Relaxed surfaces of MgNb35N18 (Cm)

Miller indices refer to the conventional cell with roughly a = 15.9 Å, b = 9.2 Å, c = 10.0 Å, beta = 90.0°. A slab's termination, or an adsorbate's site, needn't be the most stable one. Unless it was free, the lattice is the bulk crystal's, which may come from another functional.

A (010) slab (3 Mg, 54 N and 105 Nb atoms), relaxed in r2SCAN with the first 54 atoms held:
162
Lattice="9.9423 0 0 -0.0064 15.9016 0 0 0 27.0567" pbc="T T F"
Nb 3.734 0.872 11.988
Nb 8.711 0.876 11.988
N -0.002 2.647 11.988
N 4.971 2.645 11.988
Nb 1.228 4.432 11.988
Nb 6.208 4.413 11.988
Nb 3.732 6.198 11.988
Nb 8.695 6.16 11.988
N 9.911 7.904 11.988
N 4.973 7.96 11.988
Mg 1.219 9.725 11.988
Nb 6.207 9.718 11.988
Nb 3.698 11.495 11.988
Nb 8.662 11.512 11.988
N 4.96 13.249 11.988
N -0.003 13.252 11.988
Nb 1.223 15.011 11.988
Nb 6.207 15.01 11.988
N 7.464 -0.001 13.535
Nb 1.257 1.77 13.505
Nb 6.206 1.761 13.521
Nb 8.714 3.526 13.526
Nb 3.744 3.552 13.516
N 2.486 5.315 13.515
N 7.45 5.29 13.527
Nb 1.214 7.069 13.525
Nb 6.2 7.063 13.526
Nb 8.731 8.84 13.517
Nb 3.742 8.868 13.528
N 2.493 10.611 13.548
N 7.449 10.597 13.526
Nb 1.232 12.344 13.528
Nb 6.185 12.359 13.528
Nb 3.731 14.142 13.526
Nb 8.704 14.134 13.528
N 2.479 15.893 13.526
Nb 3.745 0.918 15.046
N 7.452 2.647 15.048
N 2.497 2.661 15.026
Nb 1.235 4.393 15.046
Nb 6.188 4.408 15.047
Nb 3.734 6.191 15.048
Nb 8.707 6.183 15.046
N 2.483 7.942 15.048
N 7.461 7.95 15.039
Nb 8.71 11.477 15.048
N 7.447 13.241 15.047
Nb 1.211 15.02 15.049
Nb 6.197 15.013 15.048
Nb 8.735 0.889 15.057
Nb 1.253 9.721 15.069
Nb 6.203 9.712 15.053
Nb 3.741 11.502 15.058
N 2.483 13.266 15.059
Mg 1.195 1.61 7.24
N 4.982 0.006 7.449
N 0.022 5.261 7.449
N 4.956 10.596 7.431
N 9.925 10.601 7.439
Nb 3.831 3.638 7.543
N 4.946 5.302 7.469
Nb 8.86 8.896 7.531
Nb 3.859 14.246 7.549
Nb 8.821 14.157 7.535
N 9.818 15.854 7.486
Nb 5.997 1.73 7.582
Nb 8.78 3.666 7.597
Nb 1.051 6.979 7.574
Nb 6.03 7.007 7.575
Nb 3.883 8.906 7.56
Nb 1.037 12.322 7.563
Nb 6.023 12.296 7.551
Nb 3.71 0.94 8.897
Nb 8.703 0.885 8.9
N 7.448 2.633 8.894
N 2.509 2.681 8.912
Nb 1.252 4.347 8.919
Nb 6.215 4.395 8.897
Nb 3.716 6.22 8.927
Nb 8.69 6.22 8.925
N 2.474 7.939 8.874
N 7.465 7.957 8.877
Nb 1.242 9.689 8.886
Nb 6.21 9.692 8.898
Nb 3.714 11.541 8.887
Nb 8.677 11.494 8.899
N 7.424 13.23 8.885
N 2.467 13.27 8.867
Nb 1.216 15.019 8.867
Nb 6.197 14.979 8.903
Nb 1.232 1.747 10.43
N 2.486 10.608 10.45
Nb 1.252 12.338 10.44
Nb 8.684 14.124 10.444
N 2.468 0.002 10.462
Nb 6.234 1.753 10.473
Nb 8.684 3.531 10.465
Nb 3.755 3.56 10.466
N 2.472 5.298 10.473
N 7.444 5.293 10.481
Nb 1.244 7.07 10.478
Nb 6.225 7.064 10.46
Nb 3.712 8.882 10.456
Nb 8.716 8.854 10.464
N 7.443 10.593 10.472
Nb 6.196 12.349 10.465
Nb 3.704 14.154 10.45
N 7.459 15.895 10.453
N 4.979 0.011 16.585
Mg 1.25 1.757 16.583
Nb 6.225 1.767 16.589
Nb 3.677 3.554 16.609
Nb 8.648 3.57 16.594
N 0.004 5.293 16.591
N 4.959 5.292 16.592
Nb 1.242 7.056 16.598
Nb 6.217 7.059 16.593
Nb 3.717 8.832 16.591
Nb 8.696 8.83 16.594
N 0.001 10.6 16.592
N 4.966 10.6 16.592
Nb 1.246 12.38 16.598
Nb 6.215 12.367 16.596
Nb 8.687 14.11 16.588
Nb 3.722 14.152 16.59
N 9.898 15.856 16.579
Nb 8.811 0.937 18.143
Nb 6.174 14.999 18.147
Nb 3.799 0.945 18.163
N 7.465 2.646 18.182
N 2.515 2.665 18.233
Nb 1.189 4.366 18.174
Nb 6.148 4.381 18.163
Nb 3.78 6.216 18.165
Nb 8.745 6.21 18.157
N 7.448 7.949 18.183
N 2.487 7.952 18.189
Nb 1.187 9.689 18.162
Nb 6.15 9.689 18.162
Nb 3.779 11.521 18.162
Nb 8.754 11.508 18.16
N 7.454 13.247 18.187
N 2.485 13.27 18.175
Nb 1.184 15.025 18.152
Nb 1.276 1.599 19.531
Nb 6.218 1.6 19.477
Nb 3.713 3.741 19.549
Nb 8.71 3.711 19.497
Nb 1.199 6.901 19.472
Nb 6.192 6.892 19.474
Nb 3.744 9.016 19.481
Nb 8.705 9.013 19.476
Nb 1.23 12.203 19.471
Nb 6.202 12.195 19.481
Nb 3.745 14.322 19.471
Nb 8.725 14.321 19.46
N 7.483 0.017 19.604
N 2.483 5.338 19.642
N 7.441 5.292 19.638
N 2.481 10.604 19.639
N 7.445 10.605 19.641
N 2.493 15.897 19.644

A (112) slab (3 Mg, 54 N and 105 Nb atoms), relaxed in r2SCAN with the first 58 atoms held:
162
Lattice="9.1846 0 0 -0.0195 18.7725 0 0 0 27.4384" pbc="T T F"
N 3.08 9.215 11.609
N 6.13 9.221 11.606
N 1.505 18.626 11.613
N 7.635 18.604 11.616
Nb 3.043 1.24 12.218
Nb 6.126 1.238 12.207
Nb 9.182 1.245 12.215
Nb 1.557 10.636 12.19
Nb 4.607 10.634 12.212
Nb 7.656 10.64 12.231
N 0.018 3.402 12.314
N 4.598 12.786 12.313
Nb 6.145 5.545 12.413
Nb 0.016 5.557 12.425
Nb 3.08 5.561 12.429
Nb 1.556 14.946 12.424
Nb 7.661 14.94 12.419
Nb 4.598 14.94 12.452
N 1.534 6.982 13.017
N 7.669 6.963 13.016
N 3.066 16.335 13.043
N 6.128 16.361 13.013
Nb 6.108 8.347 13.583
Nb 0.002 8.395 13.633
Nb 3.068 8.387 13.608
Nb 1.521 17.744 13.585
Nb 4.566 17.751 13.63
Nb 7.645 17.768 13.61
N 4.601 1.147 13.727
N 0.047 10.539 13.684
Nb 1.55 3.306 13.83
Nb 4.608 3.308 13.825
Nb 7.672 3.307 13.833
Nb 0.002 12.682 13.814
Nb 3.053 12.681 13.831
Nb 6.118 12.711 13.844
N 3.083 4.71 14.436
N 6.142 4.723 14.413
N 1.525 14.094 14.432
N 7.668 14.103 14.423
Nb 1.55 6.134 15.016
Nb 4.61 6.125 15.021
Nb 7.671 6.141 15.017
Nb 0 15.509 15.02
Nb 3.051 15.51 15.03
Nb 6.136 15.519 15.011
N 4.602 8.285 15.128
N 0.003 17.668 15.12
Nb 6.148 1.049 15.235
Nb 0.023 1.053 15.217
Nb 3.08 1.055 15.24
Nb 1.54 10.425 15.223
Mg 7.656 10.429 15.228
Nb 4.618 10.455 15.228
N 1.549 2.469 15.822
N 7.684 2.462 15.825
N 3.054 11.851 15.832
N 6.108 11.874 15.829
N 6.161 6.949 7.599
N 1.543 16.339 7.568
Nb 7.667 8.033 8.149
Nb 4.625 8.153 8.054
Nb 3.065 17.408 8.15
Nb 0.021 17.528 8.055
N 0.024 0.825 8.195
N 4.612 10.215 8.192
Nb 6.307 17.339 8.221
Nb 1.737 7.916 8.312
Nb 0.034 2.842 8.388
Nb 3.069 2.894 8.398
Nb 6.149 2.962 8.395
Nb 1.571 12.326 8.375
Nb 4.634 12.254 8.381
Nb 7.669 12.368 8.42
N 1.565 4.33 8.694
N 7.698 4.323 8.697
N 3.093 13.699 8.709
N 6.117 13.765 8.704
Nb 1.46 15.102 9.205
Nb 6.117 5.749 9.259
Nb 0.001 5.703 9.352
Nb 3.039 5.71 9.39
Nb 4.554 15.122 9.364
Nb 7.606 15.138 9.404
N 4.667 17.304 9.492
Nb 1.609 0.595 9.592
Nb 7.621 0.653 9.593
N 0.041 7.919 9.551
Nb 6.187 10.012 9.596
Nb 3.038 10.053 9.598
Nb 4.629 0.643 9.695
Nb 0.034 10.067 9.689
N 3.089 2.075 10.271
N 6.13 2.103 10.268
N 1.54 11.504 10.255
N 7.676 11.473 10.281
Nb 1.535 3.464 10.803
Nb 4.604 3.545 10.783
Nb 7.677 3.494 10.791
Nb 0.005 12.94 10.794
Nb 3.073 12.903 10.799
Nb 6.112 12.858 10.799
N 4.615 5.672 10.89
N 0.016 15.067 10.895
Nb 4.595 7.801 10.972
Nb 7.67 7.791 11.015
Mg 3.066 17.143 11.025
Nb 0.007 17.209 10.985
Nb 6.114 17.172 11.037
Nb 1.53 7.806 11.06
Nb 0.013 3.893 16.427
Nb 6.155 3.887 16.41
Nb 7.65 13.247 16.392
Nb 1.517 13.266 16.431
Nb 3.082 3.907 16.46
N 0.022 6.021 16.542
Nb 4.599 13.263 16.492
N 4.591 15.392 16.548
Nb 3.108 8.207 16.646
Nb 6.153 8.186 16.639
Nb 1.534 17.574 16.628
Nb 7.682 17.61 16.642
Nb 0.007 8.155 16.666
Nb 4.604 17.515 16.663
N 3.102 0.18 17.174
N 6.136 0.226 17.171
N 1.535 9.599 17.165
N 7.677 9.57 17.186
Nb 1.581 1.601 17.771
Nb 4.596 1.636 17.754
Nb 6.145 10.98 17.815
Nb 9.138 10.985 17.774
Nb 7.652 1.677 17.86
N 4.591 3.772 17.924
Nb 3.005 11.053 17.85
N 9.144 13.149 17.905
Nb 1.643 5.945 17.973
Nb 4.658 5.954 18.096
Nb 0.015 15.379 18.078
Nb 6.152 15.39 18.059
Nb 7.734 5.971 18.175
Nb 3.081 15.317 18.184
N 3.097 7.288 18.738
N 1.518 16.755 18.726
N 6.116 7.37 18.757
N 7.67 16.76 18.75
Nb 1.549 8.699 19.015
Nb 6.189 18.175 19.046
Nb 4.566 8.807 19.077
Nb 7.601 8.755 19.088
Nb 7.393 13.168 19.078
Nb 3.078 18.115 19.052
Nb 0.047 18.246 19.077
N 0.106 1.521 19.245
Nb 6.204 3.679 19.248
Nb 0.084 3.604 19.294
N 4.609 10.842 19.263
Nb 1.53 13.036 19.285
Nb 4.551 12.894 19.39
Mg 3.141 3.61 19.552
N 7.753 4.732 19.813
N 3.028 14.131 19.84
